Relaxed surfaces of Gd5Si3O12N (P63/m)

Miller indices refer to the conventional cell with roughly a = 9.5 Å, c = 6.9 Å. A slab's termination, or an adsorbate's site, needn't be the most stable one. Unless it was free, the lattice is the bulk crystal's, which may come from another functional.

A (0001) slab (20 Gd, 4 N, 48 O and 12 Si atoms), relaxed in r2SCAN:
84
Lattice="9.5104 0 0 -4.7552 8.2362 0 0 0 29.134" pbc="T T F"
Gd -0.002 5.49 8.03
O -0.549 3.206 8.12
O 2.249 6.161 8.118
O -1.705 7.105 8.118
N 9.507 -0.001 9.217
O 3.582 1.313 9.343
O 4.1 4.477 9.343
O 6.581 2.444 9.35
Si -1.543 3.268 9.425
Si 2.695 5.266 9.421
Si -1.155 7.937 9.422
Gd 7.34 0.035 9.497
Gd 1.113 1.858 9.498
Gd 5.806 6.342 9.497
O 1.341 4.361 9.648
O -1.65 4.893 9.651
O 0.304 7.216 9.652
O -0.688 2.734 10.717
O 2.733 6.273 10.714
O -2.052 7.47 10.712
Gd 4.752 2.747 10.776
Gd 0 5.487 11.307
O 6.793 0.651 11.617
O 1.931 2.03 11.614
O 5.545 5.547 11.613
O 4.411 1.136 12.612
O 6.321 3.249 12.614
O 3.535 3.849 12.617
Si 5.779 0.28 12.827
Si 2.11 3.09 12.829
Si 6.377 4.862 12.826
Gd -1.074 1.886 12.863
O 0.863 4.117 12.918
O -1.621 5.429 12.915
Gd 3.658 6.362 12.861
O 0.755 6.923 12.917
Gd -2.58 8.223 12.86
N -4.752 8.235 12.959
O 6.481 0.858 14.187
O 2.258 2.19 14.187
O 5.525 5.182 14.186
Gd 4.756 2.744 14.419
Gd -0.002 5.49 14.71
O -0.771 3.052 14.943
O 2.497 6.044 14.943
O -1.727 7.376 14.941
O 4.001 1.311 16.211
O 6.376 2.805 16.214
O 3.892 4.117 16.211
N 4.75 8.235 16.173
Gd 7.333 0.011 16.268
Gd 1.096 1.872 16.269
Si -1.622 3.373 16.303
Si 2.645 5.143 16.301
Gd 5.828 6.348 16.266
Si -1.025 7.955 16.301
O 1.22 4.384 16.51
O -1.567 4.987 16.514
O 0.342 7.097 16.516
O -0.791 2.69 17.517
O 2.82 6.203 17.516
O -2.042 7.586 17.509
Gd 4.754 2.745 17.822
O 6.804 0.766 18.415
O 2.021 1.962 18.415
Gd 0.004 5.485 18.353
O 5.442 5.504 18.412
O 4.45 1.017 19.478
O 6.404 3.342 19.476
O 3.414 3.873 19.481
Gd -1.052 1.893 19.632
Gd 3.642 6.377 19.631
Gd -2.586 8.199 19.631
Si 5.91 0.297 19.706
Si 2.061 2.968 19.708
Si 6.298 4.967 19.703
O 0.655 3.757 19.787
O -1.826 5.79 19.777
O 1.174 6.921 19.785
N -4.753 8.235 19.913
O 6.46 1.13 21.01
O 2.507 2.073 21.011
O 5.304 5.029 21.009
Gd 4.757 2.745 21.099

A (0001) slab (20 Gd, 4 N, 48 O and 12 Si atoms), relaxed in r2SCAN with the first 34 atoms held:
84
Lattice="9.5104 0 0 -4.7552 8.2362 0 0 0 28.7236" pbc="T T F"
N 0 0 12.85
Gd 2.173 0.002 12.85
Si 5.79 0.272 12.85
O 4.398 1.123 12.85
Gd 8.422 1.881 12.85
Si 2.096 3.085 12.85
O 6.339 3.247 12.85
O 3.529 3.866 12.85
O 0.834 4.095 12.85
Si 6.379 4.878 12.85
O -1.626 5.467 12.85
Gd 3.671 6.353 12.85
O 0.792 6.911 12.85
O 6.613 0.777 14.164
O 2.121 2.12 14.164
O 5.531 5.339 14.164
Gd 4.755 2.745 14.574
Gd 0 5.491 14.56
O -0.776 2.897 14.97
O 2.634 6.116 14.97
O -1.858 7.46 14.97
N 0 0 16.284
O 3.963 1.325 16.284
Gd 1.085 1.883 16.284
O 6.381 2.77 16.284
Si -1.624 3.358 16.284
O 3.921 4.141 16.284
O 1.227 4.37 16.284
O -1.584 4.989 16.284
Si 2.659 5.151 16.284
Gd -3.666 6.355 16.284
O 0.357 7.113 16.284
Si -1.035 7.964 16.284
Gd 2.582 8.234 16.284
Gd 4.744 2.742 7.689
Gd -0.004 5.488 7.922
O -0.633 3.2 8.088
O 2.294 6.084 8.082
O -1.662 7.183 8.082
N 4.754 8.234 9.166
O 3.863 1.344 9.286
O 6.409 2.681 9.294
O 3.986 4.216 9.291
Gd 1.06 1.879 9.427
Si -1.605 3.342 9.382
Si 2.661 5.176 9.379
Gd -3.658 6.373 9.421
Si -1.061 7.952 9.38
Gd 2.594 8.214 9.426
O 1.267 4.358 9.638
O -1.61 4.96 9.638
O 0.345 7.154 9.638
O -0.81 2.675 10.647
O 2.841 6.199 10.644
O -2.036 7.6 10.643
Gd 4.757 2.748 11.13
Gd 0.001 5.491 11.24
O 6.601 0.777 11.522
O 2.127 2.129 11.523
O 5.536 5.326 11.521
O -0.773 2.74 17.498
O 2.712 6.179 17.507
O -1.966 7.521 17.51
N 4.718 8.109 17.719
Gd 4.75 2.736 18.201
Gd 0.016 5.496 18.154
O 6.443 0.963 18.28
O 2.338 2.134 18.267
O 5.442 5.066 18.281
O 0.521 3.832 19.506
O -1.686 5.836 19.503
O 1.171 6.765 19.528
Gd -1.128 2.083 19.618
Si 1.877 2.962 19.637
Si 6.394 5.098 19.643
Gd 3.53 6.233 19.585
Gd -2.391 8.138 19.622
Si 5.988 0.139 19.653
O 3.169 3.948 19.843
O 4.487 0.751 19.884
O 6.6 3.494 19.895
O 7.365 0.309 20.547
O 1.336 1.693 20.541
O 5.576 6.226 20.531

A (10-11) slab (20 Gd, 4 N, 48 O and 12 Si atoms), relaxed in r2SCAN with the first 38 atoms held:
84
Lattice="9.5104 0 0 4.7552 10.7252 0 0 0 26.8759" pbc="T T F"
O 4.398 6.363 11.4
Si 7.414 0.931 11.458
O 3.172 0.806 11.561
Gd 4.755 8.713 11.685
O 7.389 2.514 11.849
O 11.631 7.971 11.77
Si 5.79 5.71 11.945
O 8.735 9.083 11.892
O 5.982 0.332 11.957
O 8.677 0.155 12.104
N 9.51 5.5 12.119
Gd 11.684 5.502 12.118
Gd 4.755 2.297 12.564
O 6.613 6.939 12.631
Si 7.886 10.279 12.606
O 10.286 2.434 12.966
O 5.547 4.483 12.968
O 6.381 9.827 12.983
Gd 8.426 4.054 13.325
Gd 10.595 9.147 13.55
O 3.979 0.042 13.91
O 3.129 3.373 13.893
O 3.963 8.718 13.908
O 2.897 6.262 14.245
Gd 9.51 0.179 14.312
Si 1.624 2.922 14.27
O 5.589 2.32 14.772
Gd 7.337 7.699 14.758
N 9.51 7.7 14.757
O 8.284 2.144 14.918
Si 3.72 7.491 14.931
O 10.286 4.117 14.984
O 11.631 10.687 15.027
O 7.389 5.23 15.106
Gd 4.755 4.487 15.191
O 1.584 1.669 15.315
Si 6.851 1.545 15.418
O 5.112 6.838 15.476
O 5.369 9.026 7.759
Gd 8.793 0.111 8.524
O 4.507 4.411 8.713
O 7.915 9.629 8.718
O 3.019 1.996 8.974
Si 6.413 9.219 8.975
N 9.133 2.232 9.131
Gd 4.46 6.584 9.066
Si 3.871 3.21 9.601
O 10.15 8.519 9.639
Gd 7.25 3.224 9.656
O 11.822 6.4 9.699
O 12.927 8.71 9.668
O 7.083 0.697 9.832
O 6.276 7.863 9.927
Gd 9.392 10.707 9.899
O 5.681 10.382 9.962
Si 11.546 7.948 10.142
O 5.173 2.43 10.258
Gd 1.315 1.946 10.548
O 6.743 5.249 10.68
O 3.002 3.674 10.938
Gd 8.427 7.038 10.955
Gd 10.594 6.162 15.921
O 6.508 9.527 15.938
O 12.278 7.951 16.197
Gd 3.44 0.53 16.328
O 9.091 0.044 16.618
Si 7.476 5.253 16.734
O 3.829 2.818 16.915
O 3.234 5.338 16.948
O 7.183 1.778 17.044
Gd 9.629 2.493 16.978
O 6.094 4.491 17.208
O 8.871 4.681 17.237
O 7.199 6.801 17.176
Gd 11.769 9.976 17.22
Si 5.639 9.991 17.275
N 5.132 0.245 17.745
Gd 5.051 6.617 17.81
O 1.735 0.481 17.901
Si 3.097 3.982 17.901
O 1.596 3.572 18.158
O 5.005 8.79 18.163
Gd 5.473 2.365 18.352
O 4.142 4.176 19.116

A (10-12) slab (40 Gd, 8 N, 96 O and 24 Si atoms), relaxed in r2SCAN with the first 72 atoms held:
168
Lattice="9.5104 0 0 0 17.8476 0 0 0 29.547" pbc="T T F"
O 2.634 10.778 12.047
O 6.381 7.184 12.122
O 0.776 1.137 12.346
O 2.897 3.405 12.274
Gd 1.085 6.366 12.463
Gd 3.666 15.287 12.464
Gd 4.755 1.43 12.653
O 3.963 5.851 12.678
Gd 0 10.359 12.667
O 7.389 2.164 12.792
O 9.153 14.588 12.756
O 5.531 10.371 13.091
Si 1.035 13.803 13.084
N 0 4.627 13.188
Gd 7.337 4.625 13.189
N 4.755 13.551 13.188
Gd 6.929 13.553 13.187
Si 3.72 4.376 13.293
O 8.735 7.807 13.286
O 5.112 3.591 13.621
O 6.876 16.014 13.585
Gd 4.755 7.82 13.71
O 0.792 12.328 13.699
Gd 0 16.749 13.723
Gd 1.089 2.891 13.912
Gd 3.671 11.813 13.913
O 3.979 17.041 14.03
O 1.858 14.774 14.102
O 2.121 7.401 14.329
O 7.885 10.995 14.254
O 3.172 1.63 14.438
Si 7.414 1.78 14.376
Si 6.379 10.452 14.481
O 5.982 1.06 14.676
O 2.897 4.416 14.7
O 8.677 0.848 14.765
O 6.613 6.161 14.847
O 0.834 9.729 14.782
O 3.529 9.517 14.871
Si 3.131 0.125 15.066
O 6.339 8.947 15.109
O 7.389 3.176 15.218
Si 2.096 8.797 15.171
O 1.626 17.43 15.293
O 7.652 13.651 15.445
O 5.531 11.383 15.517
Gd 8.422 7.686 15.635
Gd 5.84 16.612 15.634
Gd 4.755 2.757 15.837
Gd 0 11.676 15.824
O 8.718 16.097 15.848
O 4.398 6.986 15.926
O 2.634 12.41 15.962
O 0.776 2.77 16.261
Si 5.79 6.201 16.254
N 0 5.95 16.359
Gd 2.173 5.952 16.358
Gd 2.582 14.871 16.36
N 4.755 14.873 16.359
O 3.979 0.206 16.456
Si 8.475 14.622 16.463
O 2.121 8.413 16.755
O 0.357 13.837 16.791
Gd 0 0.218 16.88
O 5.547 4.726 16.869
Gd 4.755 9.147 16.894
Gd 8.426 4.211 17.084
Gd 5.844 13.137 17.083
O 8.735 9.44 17.201
O 6.613 7.172 17.273
O 3.129 3.393 17.425
O 6.876 17.647 17.5
O 3.524 16.653 8.031
O 3.929 13.865 8.212
O 1.424 4.825 8.376
O 3.524 6.756 8.615
O 0.812 7.328 8.682
Si 3.212 15.221 8.726
O 7.136 3.249 8.85
Si 2.021 6.262 8.895
O 1.69 14.832 9.097
O 7.728 10.878 9.188
Gd 8.726 4.823 9.357
O 4.459 4.039 9.463
Gd 0.193 9.248 9.451
Gd 5.802 13.736 9.484
O 2.441 9.983 9.565
O 8.353 13.527 9.559
Gd 4.532 17.715 9.616
O 0.522 0.026 9.936
Si 5.898 3.418 9.877
Gd 2.237 3.423 10.041
Gd 2.666 12.312 9.987
Si 8.419 12.015 10.127
O 4.109 15.49 10.155
N 4.827 12.06 10.253
N 0.117 3.244 10.362
O 5.661 1.875 10.47
O 2.241 5.789 10.533
Gd 4.579 6.213 10.471
O 0.4 11.438 10.467
Gd 0.08 15.345 10.468
Gd 8.373 1.583 10.731
O 2.977 0.823 10.839
Gd 5.962 10.347 10.84
O 6.444 4.545 10.958
O 8.693 6.525 10.985
Si 2.694 9.452 11.094
Si 1.486 0.204 11.22
O 8.043 9.086 11.152
O 6.739 14.989 11.199
O 4.043 8.558 11.333
O 1.275 8.684 11.448
O 7.648 11.916 11.597
O 1.88 13.771 11.686
O 8.201 17.112 11.655
O 5.493 17.289 11.666
Si 7.913 7.623 11.884
O 1.602 16.565 11.905
Si 6.802 16.385 12.015
Si 2.708 12.04 17.532
O 7.908 11.859 17.643
Si 1.597 2.954 17.663
O 4.018 11.135 17.881
O 1.31 11.313 17.893
O 7.631 14.653 17.862
O 1.862 16.509 17.95
O 8.235 1.893 18.099
O 5.467 2.018 18.215
Si 8.024 10.373 18.327
O 2.773 13.436 18.347
O 1.467 1.492 18.396
Si 6.816 1.124 18.453
O 0.817 4.053 18.562
O 3.068 6.032 18.588
Gd 3.548 0.23 18.706
O 6.533 9.754 18.709
Gd 1.138 8.994 18.816
O 7.27 4.789 19.014
Gd 4.932 4.365 19.076
O 3.849 8.702 19.078
Gd 9.43 13.079 19.079
O 9.111 16.987 19.08
N 9.392 7.333 19.184
N 4.683 16.364 19.294
O 5.401 12.935 19.392
Si 1.092 16.409 19.42
Gd 7.272 7.155 19.506
O 8.988 10.551 19.611
Gd 6.845 16.113 19.56
Si 3.612 7.159 19.67
Gd 4.978 10.71 19.931
O 7.069 0.594 19.982
O 1.157 14.897 19.987
Gd 9.317 1.328 20.096
O 5.051 6.538 20.085
Gd 3.708 14.689 20.063
Gd 0.783 5.754 20.19
O 1.783 17.546 20.359
O 7.82 13.591 20.451
Si 7.49 4.316 20.652
O 2.374 7.327 20.698
Si 6.298 13.203 20.822
O 8.699 3.25 20.864
O 5.987 3.822 20.932
O 8.088 5.753 21.17
O 5.581 14.559 21.336
O 5.985 11.771 21.516
